Relaxed structures from a DFT study of an O vacancy in amorphous Ga-Zn oxide (Ga:Zn = 1:2)

They can include metastable forms and reference structures, such as a clean host or a free molecule. Learned potentials proposed many of the starting structures, and made any amorphous part.

A periodic cell (Ga24O83Zn48, charge +2), relaxed in r2SCAN:
155
Lattice="12.6149 0 0 0 12.6149 0 0 0 12.6149" pbc="T T T"
O 7.602 10.632 0.024
Zn 4.055 5.859 0.246
Ga 1.13 7.026 0.245
Zn 6.247 0.887 0.529
O 11.217 0.546 0.562
O 4.546 12.4 0.638
Zn 11.967 2.372 0.768
O 1.051 3.301 0.773
Zn 6.744 4.128 0.847
Zn 10.44 6.91 0.824
O 1.455 12.463 0.794
O 8.302 0.667 0.98
O 4.207 9.217 1.084
O 12.234 7.363 1.23
O 5.553 5.479 1.305
O 8.911 7.886 1.306
O 8.686 4.021 1.42
O 2.47 6.574 1.401
Ga 3.026 0.108 1.641
Zn 5.157 10.685 1.591
Ga 8.129 11.461 1.618
Zn 12.455 12.528 1.816
O 6.279 2.308 1.93
O 3.221 1.823 2.411
Zn 3.256 8.273 2.369
Ga 1.614 2.786 2.458
O 6.514 11.541 2.515
O 0.008 1.872 2.64
O 9.274 10.44 2.559
Zn 8.193 2.025 2.784
Ga 12.532 8.024 2.905
Zn 8.785 5.143 2.979
Ga 9.402 8.503 3.001
O 2.945 11.548 3.035
Ga 4.912 2.205 3.222
Zn 5.279 5.602 3.172
O 1.542 8.853 3.207
Zn 2.243 5.913 3.265
O 10.122 6.463 3.371
O 11.146 8.962 3.545
O 1.655 4.189 3.639
O 12.37 11.822 3.582
O 3.85 6.912 3.692
Zn 10.695 10.89 3.74
Zn 1.367 10.715 3.779
O 7.107 5.754 3.935
O 8.585 0.563 4.01
O 4.704 3.86 3.985
O 8.851 3.452 4.073
Zn 12.292 1.004 4.348
O 0.291 6.753 4.278
Zn 6.935 12.226 4.282
O 5.244 0.78 4.466
O 8.414 8.469 4.571
Zn 3.94 11.891 4.606
Ga 11.211 6.114 4.829
O 11.562 4.262 4.987
Ga 7.223 7.189 5.083
Ga 0.759 3.869 5.215
O 1.009 2.036 5.303
Ga 10.155 3.078 5.31
Zn 3.988 7.975 5.317
Zn 1.177 8.198 5.319
O 3.936 10.03 5.323
Zn 7.658 4.386 5.497
Zn 9.381 0.145 5.723
O 10.946 1.45 5.685
O 0.838 10.074 5.685
O 10.343 10.975 5.708
Ga 4.771 3.841 5.836
O 5.819 8.011 5.891
O 7.31 11.092 5.856
Zn 8.778 9.74 6.014
O 6.412 3.075 6.149
Zn 5.738 9.961 6.092
O 3.066 12.507 6.313
Zn 5.023 1.108 6.469
O 3.703 2.549 6.504
O 2.48 7.485 6.464
Ga 2.227 1.498 6.57
O 4.437 5.458 6.607
O 7.532 6.089 6.594
O 10.827 6.629 6.561
Ga 11.935 10.629 6.643
O 1.307 4.714 6.72
Zn 2.545 10.634 6.676
O 9.165 3.592 6.786
Ga 2.711 5.827 7.171
Zn 12.066 1.388 7.388
Zn 7.649 2.246 7.392
O 8.605 0.508 7.504
Zn 9.101 6.707 7.501
O 0.05 12.101 7.53
Zn 5.814 6.455 7.607
Zn 11.93 7.494 7.838
O 8.742 8.68 7.763
O 11.484 9.376 7.901
Zn 7.143 11.747 7.861
O 5.965 0.695 8.033
O 5.724 10.397 7.991
O 1.258 1.992 8.054
Zn 10.175 3.993 8.348
O 2.728 9.758 8.348
Zn 1.065 3.997 8.621
O 10.704 1.98 8.7
O 5.434 7.944 8.87
Zn 7.115 8.989 8.947
Ga 4.443 9.52 8.918
O 2.633 5.391 8.985
Ga 9.826 9.75 8.999
O 10.444 11.528 9.03
Ga 9.588 0.565 9.077
O 8.938 5.49 9.181
O 7.337 2.748 9.264
O 11.802 4.334 9.263
Ga 12.211 11.847 9.332
O 5.854 5.354 9.449
O 8.053 10.623 9.432
O 0.198 7.167 9.462
Ga 5.852 1.641 9.617
O 4.254 2.49 9.634
Zn 2.485 1.706 9.671
Ga 7.429 4.492 9.813
Zn 4.164 4.397 9.931
Zn 2.271 10.779 9.886
Zn 11.886 2.529 10.272
Zn 2.12 6.811 10.255
O 10.381 8.592 10.372
O 0.433 10.642 10.42
O 12.302 0.651 10.472
O 1.24 3.025 10.478
Zn 11.91 5.743 10.538
Zn 9.234 6.997 10.509
Zn 12.415 8.826 10.465
O 2.656 12.596 10.523
Zn 5.724 7.005 10.61
O 4.137 10.194 10.669
O 8.93 0.535 10.788
O 7.488 7.806 10.899
Zn 7.613 11.674 10.995
O 6.082 0.461 11.1
O 3.941 7.088 11.303
Zn 4.375 12.088 11.289
O 7.662 4.306 11.633
O 1.523 8.341 11.634
Zn 0.983 12.595 11.635
O 0.913 5.63 11.666
O 3.596 4.294 11.822
O 10.313 5.813 11.842
Ga 1.83 3.996 11.894
O 10.495 2.804 12.023
Zn 3.482 8.877 11.969
Ga 9.695 1.031 12.348
Ga 9.362 4.253 12.326
Zn 7.979 8.781 12.478

A periodic cell (Ga24O83Zn48, charge +2), relaxed in HSE06:
155
Lattice="12.6149 0 0 0 12.6149 0 0 0 12.6149" pbc="T T T"
O 7.588 10.628 0.032
Zn 4.045 5.852 0.245
Ga 1.127 7.021 0.247
Zn 6.245 0.892 0.527
O 11.196 0.557 0.582
O 4.545 12.399 0.643
Zn 11.947 2.384 0.787
O 1.045 3.301 0.769
Zn 6.752 4.146 0.843
Zn 10.441 6.906 0.827
O 1.461 12.468 0.786
O 8.293 0.655 0.973
O 4.205 9.216 1.088
O 12.235 7.363 1.229
O 5.544 5.476 1.304
O 8.916 7.886 1.315
O 8.686 4.068 1.414
O 2.461 6.574 1.401
Ga 3.025 0.11 1.64
Zn 5.168 10.684 1.57
Ga 8.125 11.458 1.618
Zn 12.463 12.537 1.8
O 6.279 2.304 1.938
O 3.222 1.826 2.403
Ga 1.618 2.79 2.446
Zn 3.249 8.27 2.366
O 6.522 11.513 2.525
O 0.017 1.88 2.638
O 9.278 10.443 2.55
Zn 8.172 2.022 2.814
Ga 12.523 8.019 2.901
Zn 8.791 5.154 2.991
Ga 9.399 8.516 3
O 2.921 11.567 3.039
Ga 4.909 2.202 3.224
Zn 5.282 5.599 3.17
O 1.53 8.853 3.202
Zn 2.236 5.915 3.264
O 10.133 6.464 3.387
O 11.143 8.964 3.528
O 1.655 4.186 3.632
O 12.361 11.83 3.564
O 3.847 6.912 3.687
Zn 10.698 10.887 3.736
Zn 1.348 10.716 3.765
O 7.106 5.76 3.94
O 8.576 0.567 4.028
O 4.708 3.853 3.988
O 8.862 3.457 4.074
Zn 12.296 1.009 4.339
O 0.288 6.761 4.274
Zn 6.936 12.217 4.283
O 5.24 0.777 4.462
O 8.414 8.469 4.567
Zn 3.927 11.897 4.599
Ga 11.22 6.117 4.838
O 11.569 4.268 4.993
Ga 7.227 7.191 5.081
Ga 0.762 3.866 5.207
O 1.009 2.036 5.304
Ga 10.161 3.087 5.312
Zn 3.998 7.97 5.314
Zn 1.192 8.211 5.299
O 3.946 10.035 5.317
Zn 7.665 4.388 5.503
Zn 9.391 0.149 5.731
O 10.949 1.46 5.676
O 0.836 10.082 5.685
O 10.35 10.976 5.705
Ga 4.773 3.837 5.836
O 5.824 8.007 5.886
O 7.307 11.085 5.861
Zn 8.781 9.742 6.009
Zn 5.738 9.951 6.102
O 6.415 3.087 6.152
O 3.069 12.518 6.315
O 2.48 7.475 6.447
Zn 4.999 1.096 6.475
O 3.702 2.551 6.499
Ga 2.227 1.507 6.565
O 4.435 5.449 6.611
O 7.538 6.098 6.589
O 10.838 6.63 6.568
Ga 11.937 10.631 6.644
O 1.319 4.706 6.706
Zn 2.556 10.633 6.664
O 9.174 3.592 6.785
Ga 2.71 5.824 7.163
Zn 12.064 1.383 7.385
Zn 7.642 2.247 7.395
O 8.61 0.513 7.511
Zn 9.105 6.709 7.495
O 0.037 12.098 7.54
Zn 5.815 6.446 7.604
O 8.749 8.684 7.767
Zn 11.927 7.511 7.853
O 11.48 9.386 7.9
Zn 7.142 11.751 7.855
O 5.972 0.703 8.028
O 1.26 1.99 8.05
O 5.729 10.393 8
O 2.75 9.762 8.335
Zn 10.169 3.983 8.363
Zn 1.065 3.997 8.612
O 10.707 1.969 8.703
O 5.444 7.947 8.866
Zn 7.12 8.999 8.939
Ga 4.451 9.517 8.922
O 2.628 5.393 8.975
Ga 9.825 9.752 9.004
O 10.441 11.526 9.041
Ga 9.588 0.56 9.081
O 8.935 5.49 9.182
O 7.332 2.753 9.265
O 11.806 4.322 9.265
Ga 12.202 11.843 9.338
O 8.057 10.628 9.434
O 5.856 5.351 9.452
O 0.19 7.169 9.477
Ga 5.856 1.64 9.614
O 4.262 2.487 9.635
Zn 2.493 1.705 9.671
Ga 7.429 4.493 9.813
Zn 4.159 4.393 9.929
Zn 2.279 10.776 9.868
Zn 11.902 2.513 10.262
Zn 2.115 6.802 10.26
O 10.38 8.594 10.369
O 0.443 10.643 10.409
O 12.299 0.637 10.483
O 1.247 3.019 10.476
Zn 11.916 5.731 10.539
Zn 9.224 6.999 10.518
Zn 12.413 8.827 10.486
O 2.663 12.59 10.511
Zn 5.723 7.004 10.599
O 4.132 10.187 10.666
O 8.937 0.533 10.792
O 7.485 7.802 10.918
Zn 7.624 11.673 11.004
O 6.078 0.462 11.095
O 3.941 7.085 11.302
Zn 4.375 12.085 11.29
O 7.667 4.3 11.627
O 1.518 8.338 11.648
Zn 0.996 12.559 11.62
O 0.916 5.627 11.672
O 3.584 4.292 11.819
O 10.31 5.815 11.842
Ga 1.824 3.99 11.892
O 10.481 2.808 12.04
Zn 3.484 8.869 11.972
Ga 9.36 4.261 12.325
Ga 9.689 1.035 12.353
Zn 7.962 8.774 12.499

A periodic cell (Ga24O83Zn48, charge +2), relaxed in r2SCAN:
155
Lattice="12.6149 0 0 0 12.6149 0 0 0 12.6149" pbc="T T T"
Zn 7.992 8.548 0.082
Zn 3.987 5.904 0.335
Ga 1.065 6.906 0.347
Zn 6.193 0.803 0.538
O 4.402 12.46 0.557
Zn 6.347 4.057 0.672
O 1.304 0.307 0.778
O 8.208 0.534 0.89
O 4.173 9.209 1.039
O 0.812 3.65 1.052
O 10.682 1.287 1.218
Zn 10.462 6.415 1.159
O 5.606 5.641 1.297
O 9.998 4.393 1.393
O 12.202 7.203 1.367
O 8.962 7.627 1.443
O 2.435 6.486 1.487
Ga 8.005 11.289 1.519
Ga 2.927 0.309 1.562
O 6.008 2.417 1.603
Zn 11.53 3.15 1.558
Zn 4.842 10.791 1.692
Zn 12.317 0.407 1.768
Zn 3.225 8.247 2.327
O 3.154 1.97 2.414
O 9.201 10.29 2.431
O 6.402 11.609 2.39
Zn 9.166 1.471 2.613
Ga 1.588 2.952 2.559
O 1.502 8.96 2.914
O 2.982 11.635 2.865
O 12.584 2.124 2.954
Ga 12.539 8.063 2.964
Ga 9.462 8.454 3.017
Ga 4.912 2.341 3.093
Zn 8.982 4.916 3.106
Zn 5.392 5.709 3.187
O 12.288 11.905 3.368
Zn 2.204 6.03 3.475
O 10.23 6.344 3.492
Zn 1.32 10.776 3.519
O 11.15 9.019 3.603
Zn 10.508 11.054 3.648
O 3.905 6.958 3.694
O 9.123 3.081 3.793
O 8.949 0.081 3.88
O 1.793 4.221 3.868
O 4.827 3.958 3.953
O 7.302 5.65 4.047
Zn 6.99 12.412 4.069
O 5.286 0.924 4.302
O 0.356 6.859 4.409
Zn 3.987 12.002 4.448
Zn 12.282 0.894 4.455
O 8.693 8.376 4.731
Ga 11.32 6.039 4.921
O 11.596 4.177 5.069
Ga 7.375 7.186 5.15
O 4.12 10.139 5.111
Ga 10.191 2.931 5.288
Ga 0.778 3.797 5.326
Zn 4.052 8.082 5.285
O 1.123 10.355 5.479
O 0.871 1.956 5.614
Zn 7.678 4.424 5.638
O 10.871 1.289 5.74
O 5.948 8.151 5.654
Zn 0.969 8.353 5.706
Zn 5.989 10.081 5.746
O 10.531 10.928 5.699
Ga 4.803 3.888 5.795
O 7.212 11.539 5.769
Zn 9.251 12.441 5.837
Zn 9.994 8.998 6.056
O 6.433 3.092 6.201
O 3.237 12.595 6.249
Zn 5.088 1.161 6.34
O 3.709 2.619 6.441
O 2.541 7.516 6.41
Zn 2.812 10.68 6.519
Ga 12.211 10.755 6.484
O 4.477 5.477 6.644
O 10.769 6.461 6.644
Ga 2.314 1.496 6.675
O 9.168 3.549 6.717
O 1.294 4.803 6.748
O 7.498 6.129 6.734
O 11.934 8.925 6.837
Ga 2.745 5.877 7.182
Zn 12.133 1.343 7.357
Zn 7.646 2.21 7.463
O 8.581 0.464 7.6
O 0.146 12.089 7.648
Zn 9.119 6.504 7.69
Zn 5.825 6.256 7.805
O 8.994 8.557 7.832
O 5.758 10.315 7.761
Zn 7.023 11.803 7.781
Zn 11.992 7.296 7.86
O 5.906 0.773 8.013
O 1.394 2.027 8.204
O 2.847 9.819 8.198
Zn 7.126 8.969 8.328
Zn 10.193 3.808 8.394
Zn 1.095 3.999 8.555
O 10.757 1.844 8.682
O 5.535 7.917 8.847
Ga 4.518 9.499 8.837
O 10.48 11.306 8.867
O 2.655 5.322 9.004
Ga 9.649 0.409 9.092
O 11.908 4.173 9.271
O 8.989 5.284 9.282
Ga 9.583 9.735 9.259
O 7.397 2.69 9.376
O 7.9 10.499 9.411
Ga 12.191 11.737 9.427
O 0.231 7.063 9.466
O 5.896 5.302 9.622
Ga 5.887 1.599 9.658
Zn 2.642 1.778 9.708
Zn 2.285 10.795 9.747
O 4.357 2.551 9.793
Ga 7.458 4.412 9.996
Zn 4.156 4.443 10.119
O 0.489 10.394 10.164
Zn 11.852 2.4 10.339
Zn 2.135 6.708 10.341
O 10.466 8.557 10.336
Zn 11.941 5.634 10.52
O 2.654 12.582 10.451
Zn 9.293 6.979 10.617
Zn 12.46 8.675 10.576
O 4.129 10.137 10.585
O 12.038 0.431 10.688
Zn 5.793 7.085 10.678
O 9.047 0.205 10.814
O 1.212 2.587 10.932
Zn 7.535 11.522 11.016
O 6.086 0.341 11.06
O 7.566 7.569 11.124
O 3.966 7.044 11.292
Zn 4.35 12.007 11.252
Zn 1.122 0.557 11.55
O 10.255 2.727 11.569
O 0.943 5.553 11.658
O 10.414 5.831 11.743
O 1.488 8.216 11.719
O 7.697 4.237 11.864
Zn 3.444 8.851 11.934
O 3.511 4.259 11.986
Ga 1.732 3.903 12.097
Ga 9.511 4.264 12.208
Ga 9.626 1.103 12.285
O 7.572 10.403 12.585

A periodic cell (Ga24O83Zn48, charge +2), relaxed in HSE06:
155
Lattice="12.6149 0 0 0 12.6149 0 0 0 12.6149" pbc="T T T"
Zn 7.97 8.549 0.098
Zn 3.979 5.897 0.328
Ga 1.063 6.901 0.345
Zn 6.186 0.806 0.536
O 4.397 12.456 0.559
Zn 6.342 4.053 0.663
O 1.307 0.296 0.777
O 8.205 0.533 0.889
O 0.82 3.638 1.041
O 4.174 9.207 1.042
O 10.677 1.284 1.22
Zn 10.458 6.42 1.162
O 5.597 5.63 1.292
O 10 4.396 1.388
O 12.202 7.201 1.36
Zn 11.535 3.148 1.542
O 2.429 6.486 1.481
O 8.961 7.635 1.455
Ga 8.003 11.295 1.528
Ga 2.925 0.307 1.563
O 5.995 2.417 1.599
Zn 4.842 10.793 1.688
Zn 12.318 0.403 1.763
Zn 3.214 8.247 2.321
O 3.151 1.967 2.41
O 9.197 10.299 2.438
O 6.404 11.598 2.397
Zn 9.176 1.475 2.624
Ga 1.588 2.949 2.551
O 12.588 2.124 2.941
O 1.491 8.954 2.916
O 2.976 11.642 2.867
Ga 12.53 8.057 2.955
Ga 9.458 8.469 3.017
Ga 4.907 2.342 3.091
Zn 8.993 4.92 3.109
Zn 5.392 5.707 3.181
O 12.287 11.912 3.365
Zn 2.202 6.028 3.463
O 10.242 6.341 3.499
Zn 1.314 10.773 3.511
O 11.149 9.022 3.581
Zn 10.518 11.049 3.648
O 3.901 6.958 3.685
O 9.139 3.09 3.802
O 8.943 0.091 3.885
O 1.784 4.221 3.853
O 4.827 3.954 3.954
O 7.306 5.65 4.051
Zn 6.988 12.413 4.07
O 5.282 0.93 4.297
Zn 12.285 0.908 4.446
O 0.349 6.864 4.402
Zn 3.978 12.011 4.449
O 8.704 8.365 4.732
Ga 11.324 6.043 4.928
O 11.601 4.184 5.08
Ga 7.381 7.183 5.145
O 4.125 10.147 5.113
Ga 10.198 2.94 5.296
Ga 0.781 3.8 5.314
Zn 4.059 8.081 5.275
O 1.126 10.362 5.478
O 0.883 1.964 5.597
Zn 7.679 4.424 5.644
O 5.954 8.148 5.63
O 10.883 1.302 5.739
Zn 0.981 8.357 5.685
O 10.536 10.924 5.7
Ga 4.806 3.89 5.793
Zn 5.987 10.074 5.755
O 7.21 11.536 5.766
Zn 9.253 12.437 5.836
Zn 9.987 9.003 6.069
O 6.431 3.098 6.202
O 3.235 12.61 6.248
Zn 5.078 1.17 6.341
O 3.709 2.626 6.436
O 2.544 7.513 6.406
Zn 2.817 10.691 6.514
Ga 12.215 10.747 6.479
O 10.777 6.46 6.649
Ga 2.314 1.51 6.663
O 9.174 3.551 6.721
O 1.308 4.798 6.734
O 4.475 5.47 6.65
O 7.499 6.135 6.731
O 11.945 8.923 6.824
Ga 2.746 5.878 7.176
Zn 12.13 1.331 7.36
Zn 7.641 2.21 7.47
O 8.587 0.464 7.603
O 0.129 12.076 7.649
Zn 9.12 6.498 7.682
Zn 5.826 6.255 7.803
O 5.777 10.309 7.772
Zn 7.018 11.814 7.764
Zn 11.993 7.315 7.864
O 9.006 8.556 7.853
O 5.914 0.786 8.009
O 1.395 2.028 8.19
O 2.87 9.83 8.192
Zn 10.19 3.8 8.408
Zn 7.138 8.977 8.363
Zn 1.089 4.002 8.537
O 10.756 1.834 8.689
O 5.541 7.92 8.847
Ga 4.529 9.502 8.838
O 10.477 11.305 8.882
O 2.646 5.329 8.995
Ga 9.648 0.403 9.097
O 11.91 4.163 9.274
O 8.985 5.287 9.284
Ga 9.586 9.737 9.277
O 7.386 2.698 9.379
O 7.91 10.499 9.431
Ga 12.188 11.729 9.428
O 0.211 7.069 9.48
O 5.898 5.298 9.622
Ga 5.884 1.601 9.657
Zn 2.635 1.767 9.704
Zn 2.289 10.784 9.744
O 4.352 2.543 9.785
Ga 7.458 4.415 9.998
Zn 4.15 4.436 10.103
O 0.491 10.388 10.15
Zn 11.853 2.387 10.342
Zn 2.125 6.706 10.343
O 10.457 8.569 10.363
O 2.654 12.575 10.447
Zn 11.943 5.625 10.521
Zn 9.287 6.987 10.638
Zn 12.454 8.681 10.598
O 4.129 10.133 10.582
O 12.046 0.42 10.684
Zn 5.789 7.078 10.669
O 9.055 0.211 10.82
O 1.215 2.576 10.935
Zn 7.545 11.528 11.03
O 6.08 0.345 11.056
O 7.557 7.562 11.145
O 3.961 7.042 11.29
Zn 4.346 12.006 11.252
Zn 1.126 0.546 11.549
O 10.256 2.725 11.587
O 0.943 5.547 11.661
O 10.41 5.825 11.742
O 1.483 8.214 11.729
O 7.702 4.232 11.861
Zn 3.449 8.845 11.937
O 3.505 4.258 11.973
Ga 1.733 3.898 12.088
Ga 9.511 4.265 12.209
Ga 9.62 1.106 12.294
O 7.57 10.409 12.6

A periodic cell (Ga24O83Zn48, charge +2), relaxed in r2SCAN:
155
Lattice="12.6149 0 0 0 12.6149 0 0 0 12.6149" pbc="T T T"
Zn 6.252 1.206 0.162
Ga 0.795 6.715 0.182
Zn 3.944 5.891 0.295
O 4.529 0.111 0.546
O 1.606 2.521 0.776
O 8.081 0.648 0.946
Zn 6.568 4.02 0.991
O 12.119 7.646 1.046
O 10.859 0.412 1.054
O 8.529 4.364 1.074
Zn 10.356 6.771 1.052
O 4.296 9.426 1.115
O 1.346 12.473 1.1
Zn 12.493 1.345 1.157
O 2.303 6.738 1.221
O 8.989 8.105 1.22
O 5.306 5.339 1.388
Ga 7.862 11.41 1.375
Ga 3.039 0.546 1.53
Zn 4.813 11.057 1.858
Zn 3.11 8.43 2.147
O 6.412 2.399 2.266
O 9.263 10.769 2.373
Ga 1.688 2.902 2.615
O 6.498 11.382 2.587
O 3.306 1.957 2.701
Ga 12.596 8.299 2.671
O 1.453 9.34 2.683
Zn 1.262 11.234 2.671
Ga 9.383 8.978 2.774
O 3.19 11.77 2.825
Zn 10.382 12.289 2.759
O 0.035 2.181 2.884
Zn 8.749 5.029 2.852
Zn 8.119 1.95 3.025
O 10.256 6.208 3.03
Zn 5.173 5.655 3.241
Zn 2.115 6.154 3.187
Ga 5.003 2.286 3.419
O 3.77 7.081 3.498
O 11.124 9.008 3.466
O 12.23 11.958 3.583
O 1.706 4.39 3.663
O 7.124 5.747 3.811
O 8.911 0.472 4.034
O 0.405 6.952 3.955
O 8.932 3.447 4.149
O 4.71 3.946 4.165
Zn 7.095 12.172 4.202
Zn 12.464 1.063 4.425
Ga 11.374 6.123 4.434
O 8.499 8.611 4.391
O 5.37 0.745 4.502
Zn 11.724 10.423 4.592
Zn 3.814 12.005 4.605
Ga 7.3 7.295 4.779
O 11.619 4.354 5.064
Zn 3.798 8.134 5.111
Ga 0.824 3.944 5.226
O 1.165 2.162 5.345
O 3.895 10.101 5.275
Ga 10.25 3.133 5.441
Zn 7.734 4.494 5.499
O 5.779 8.024 5.534
Zn 0.585 7.892 5.827
O 7.323 11.133 5.821
Zn 9.576 0.128 5.887
O 11.076 1.502 5.853
Zn 8.796 9.831 5.931
Zn 5.725 9.985 5.929
Ga 4.822 3.869 5.988
O 0.478 9.844 5.967
O 11.339 6.961 6.14
O 10.468 10.937 6.062
O 2.678 12.425 6.113
O 6.516 3.113 6.173
O 2.389 7.461 6.322
Zn 5.346 1.194 6.37
O 7.702 6.312 6.382
Zn 2.346 10.544 6.508
Ga 2.317 1.502 6.614
O 3.857 2.47 6.634
O 4.48 5.497 6.691
O 1.24 4.842 6.757
O 9.27 3.677 6.93
Ga 2.737 5.896 7.175
Zn 5.862 6.801 7.164
Zn 9.299 7.092 7.187
Ga 11.899 10.508 7.267
Zn 7.816 2.399 7.45
O 8.6 0.562 7.565
Zn 12.102 1.32 7.604
Zn 11.722 5.892 7.668
O 8.771 8.875 7.671
Zn 7.118 11.663 7.84
O 5.632 0.295 7.949
O 5.842 10.082 7.865
O 0.115 12.02 7.984
O 1.305 1.951 8.103
O 2.712 9.726 8.218
O 11.502 9.241 8.515
Zn 1.192 3.883 8.692
O 9.962 6.139 8.674
Zn 9.946 4.073 8.799
O 5.293 7.712 8.761
Ga 4.425 9.388 8.751
O 10.773 2.019 8.95
O 2.639 5.336 8.946
Zn 7.118 8.888 8.946
O 12.051 4.681 9.083
Ga 9.706 9.781 9.14
Ga 9.537 0.621 9.184
O 7.029 2.409 9.183
O 10.403 11.569 9.152
O 7.984 10.64 9.388
Ga 5.558 1.326 9.451
Zn 2.24 1.47 9.842
O 4.012 2.254 9.767
Zn 2.208 10.631 9.783
Ga 12.118 11.762 9.75
Zn 4.065 4.149 9.992
O 5.793 4.966 9.962
O 8.763 4.326 10.439
Zn 9.245 6.805 10.351
Zn 12.075 8.732 10.419
O 1.034 2.909 10.537
Ga 7.022 3.713 10.454
Zn 2.524 6.511 10.474
Zn 5.837 6.788 10.464
O 4.175 10.124 10.491
O 7.53 7.749 10.615
Zn 11.794 2.272 10.656
O 10.073 8.759 10.703
O 0.461 10.44 10.693
O 2.503 12.364 10.658
Zn 11.967 5.551 10.787
O 5.966 0.214 10.89
O 8.913 0.551 10.894
O 0.694 7.227 10.948
Zn 7.565 11.7 10.936
O 12.235 0.422 11.023
Zn 4.301 11.982 11.31
O 4.118 7.194 11.385
O 3.015 4.764 11.593
O 10.33 5.932 11.87
Zn 1.013 12.024 11.932
O 6.514 2.949 12.023
Zn 4.344 8.968 11.974
O 10.507 2.7 12.102
Ga 1.574 3.757 12.069
Zn 8.503 8.855 12.087
Ga 9.513 4.253 12.159
O 7.572 10.512 12.439
Ga 9.616 1.072 12.511
O 0.255 4.984 12.457

A periodic cell (Ga24O83Zn48, charge +2), relaxed in HSE06:
155
Lattice="12.6149 0 0 0 12.6149 0 0 0 12.6149" pbc="T T T"
Zn 6.253 1.188 0.11
Ga 0.795 6.706 0.186
Zn 3.945 5.878 0.292
O 4.511 0.119 0.533
O 1.619 2.527 0.779
O 8.046 0.6 0.877
Zn 6.581 4.003 1.009
O 12.124 7.64 1.045
O 10.833 0.43 1.056
O 8.536 4.394 1.08
Zn 10.361 6.77 1.055
O 4.27 9.438 1.104
O 1.342 12.49 1.086
Zn 12.48 1.341 1.176
O 2.301 6.735 1.215
O 8.995 8.101 1.229
O 5.303 5.321 1.385
Ga 7.835 11.392 1.359
Ga 3.031 0.565 1.519
Zn 4.791 11.069 1.845
Zn 3.098 8.433 2.137
O 6.446 2.419 2.32
O 9.234 10.767 2.365
Ga 1.695 2.91 2.61
Zn 1.251 11.243 2.644
O 6.482 11.359 2.578
O 3.316 1.97 2.689
Ga 12.585 8.307 2.663
O 1.435 9.35 2.66
Zn 10.36 12.278 2.743
Ga 9.378 8.984 2.774
O 3.173 11.793 2.815
O 0.044 2.195 2.882
Zn 8.751 5.055 2.861
O 10.278 6.204 3.038
Zn 8.113 2.006 3.142
Zn 5.176 5.656 3.231
Zn 2.11 6.159 3.181
Ga 5.004 2.29 3.422
O 11.122 9.032 3.449
O 3.764 7.089 3.491
O 12.216 11.966 3.575
O 1.706 4.392 3.658
O 7.125 5.764 3.817
O 0.405 6.968 3.946
O 8.895 0.475 4.04
O 8.957 3.488 4.193
O 4.71 3.946 4.17
Zn 7.089 12.149 4.186
Zn 12.456 1.075 4.415
Ga 11.394 6.121 4.438
O 8.502 8.608 4.391
O 5.364 0.745 4.496
Zn 11.735 10.429 4.594
Zn 3.8 12.005 4.594
Ga 7.3 7.303 4.784
O 11.638 4.359 5.074
Zn 3.798 8.133 5.108
Ga 0.839 3.939 5.222
O 1.173 2.159 5.335
O 3.893 10.103 5.271
Ga 10.271 3.155 5.479
Zn 7.742 4.508 5.524
O 5.778 8.02 5.537
Zn 0.594 7.897 5.827
O 7.32 11.12 5.813
Zn 9.586 0.132 5.885
O 11.08 1.515 5.854
Zn 8.8 9.834 5.931
Zn 5.718 9.977 5.94
Ga 4.828 3.869 5.986
O 0.476 9.849 5.973
O 11.358 6.954 6.139
O 10.475 10.939 6.061
O 2.694 12.433 6.122
O 6.521 3.122 6.176
O 2.392 7.447 6.324
Zn 5.327 1.196 6.36
O 7.703 6.323 6.384
Zn 2.356 10.552 6.515
Ga 2.32 1.509 6.607
O 3.855 2.478 6.624
O 4.479 5.487 6.703
O 1.259 4.825 6.753
O 9.279 3.68 6.957
Ga 2.738 5.886 7.176
Zn 5.851 6.799 7.16
Zn 9.292 7.094 7.201
Ga 11.895 10.506 7.27
Zn 7.813 2.399 7.458
O 8.61 0.568 7.56
Zn 12.108 1.309 7.613
Zn 11.715 5.902 7.683
O 8.778 8.878 7.673
Zn 7.121 11.663 7.828
O 5.655 0.312 7.936
O 5.836 10.093 7.872
O 0.112 12.01 7.993
O 1.31 1.951 8.094
O 2.725 9.724 8.219
O 11.506 9.243 8.518
Zn 1.183 3.882 8.692
O 9.967 6.146 8.681
Zn 9.945 4.079 8.821
O 5.319 7.73 8.761
Ga 4.432 9.393 8.759
O 2.635 5.337 8.946
O 10.78 1.998 8.951
Zn 7.124 8.898 8.951
O 12.044 4.679 9.088
Ga 9.71 9.776 9.141
O 10.41 11.557 9.14
Ga 9.546 0.605 9.173
O 7.028 2.415 9.19
Ga 5.565 1.325 9.442
O 7.993 10.644 9.379
Zn 2.247 1.473 9.832
O 4.021 2.248 9.758
Zn 2.21 10.62 9.784
Ga 12.114 11.748 9.754
Zn 4.066 4.143 9.995
O 5.794 4.957 9.969
Zn 9.252 6.806 10.362
Zn 12.074 8.735 10.429
O 1.029 2.898 10.54
Ga 7.021 3.712 10.463
O 8.757 4.326 10.452
Zn 2.528 6.501 10.479
Zn 5.845 6.78 10.454
O 4.169 10.116 10.496
O 7.537 7.742 10.617
O 2.498 12.361 10.643
Zn 11.787 2.249 10.662
O 10.075 8.762 10.703
O 0.463 10.434 10.691
Zn 11.975 5.549 10.796
O 5.959 0.2 10.868
O 8.924 0.531 10.875
Zn 7.571 11.688 10.937
O 12.224 0.402 11.026
O 0.696 7.22 10.957
Zn 4.292 11.98 11.301
O 4.129 7.183 11.384
O 3.009 4.757 11.591
O 10.335 5.921 11.873
Zn 1.016 12.024 11.92
O 6.513 2.951 12.028
Zn 4.353 8.953 11.974
O 10.482 2.691 12.096
Ga 1.574 3.748 12.065
Zn 8.492 8.843 12.095
Ga 9.509 4.252 12.167
O 7.547 10.487 12.43
Ga 9.594 1.061 12.501
O 0.265 4.978 12.459
